Relaxed crystal structures

Ba2ZnCl6 (P-62m), relaxed in r2SCAN+rVV10:
{"group": "P-62m", "cell": {"a": 8.316, "c": 4.253}, "sites": [["Zn", "1b", 0, 0, 0.5], ["Ba", "2d", "1/3", "2/3", 0.5], ["Cl", "3f", 0.4214, 0, 0], ["Cl", "3g", 0.7415, 0, 0.5]]}

Ba2ZnCl6 (P-3), relaxed in r2SCAN+rVV10:
{"group": "P-3", "cell": {"a": 6.935, "c": 5.343}, "sites": [["Ba", "2d", "1/3", "2/3", 0.2498], ["Zn", "1a", 0, 0, 0], ["Cl", "6g", 0.1231, 0.3443, 0.7585]]}

Ba2ZnBr3Cl3 (P3), relaxed in r2SCAN+rVV10:
{"group": "P3", "cell": {"a": 7.168, "c": 5.48}, "sites": [["Zn", "1a", 0, 0, 0.005], ["Ba", "1b", "1/3", "2/3", 0.2825], ["Ba", "1c", "2/3", "1/3", 0.7921], ["Br", "3d", 0.8813, 0.6582, 0.2821], ["Cl", "3d", 0.1157, 0.3461, 0.7979]]}

BaI2 (Pmn21), relaxed in r2SCAN:
{"group": "Pmn2_1", "cell": {"a": 5.408, "b": 8.353, "c": 6.559}, "sites": [["Ba", "2a", 0, 0.2255, 0], ["I", "2a", 0, 0.0562, 0.4978], ["I", "2a", 0, 0.5681, 0.6982]]}

BaICl (P4/nmm), relaxed in r2SCAN:
{"group": "P4/nmm", "origin": 2, "cell": {"a": 5.013, "c": 8.609}, "sites": [["Ba", "2c", 0.25, 0.25, 0.2177], ["I", "2c", 0.25, 0.25, 0.6389], ["Cl", "2a", 0.75, 0.25, 0]]}

BaIBr (P4/nmm), relaxed in r2SCAN:
{"group": "P4/nmm", "origin": 2, "cell": {"a": 5.169, "c": 8.763}, "sites": [["Ba", "2c", 0.25, 0.25, 0.2295], ["I", "2c", 0.25, 0.25, 0.6364], ["Br", "2a", 0.75, 0.25, 0]]}

BaI2 (R3m), relaxed in r2SCAN+rVV10:
{"group": "R3m", "cell": {"a": 4.826, "c": 22.195}, "sites": [["Ba", "3a", 0, 0, 0], ["I", "3a", 0, 0, 0.2407], ["I", "3a", 0, 0, 0.4256]]}

BaBr2 (R3m), relaxed in r2SCAN:
{"group": "R3m", "cell": {"a": 4.669, "c": 20.365}, "sites": [["Ba", "3a", 0, 0, 0], ["Br", "3a", 0, 0, 0.2433], ["Br", "3a", 0, 0, 0.4227]]}

BaIBr (R3m), relaxed in r2SCAN+rVV10:
{"group": "R3m", "cell": {"a": 4.751, "c": 20.517}, "sites": [["Ba", "3a", 0, 0, 0], ["I", "3a", 0, 0, 0.229], ["Br", "3a", 0, 0, 0.4161]]}
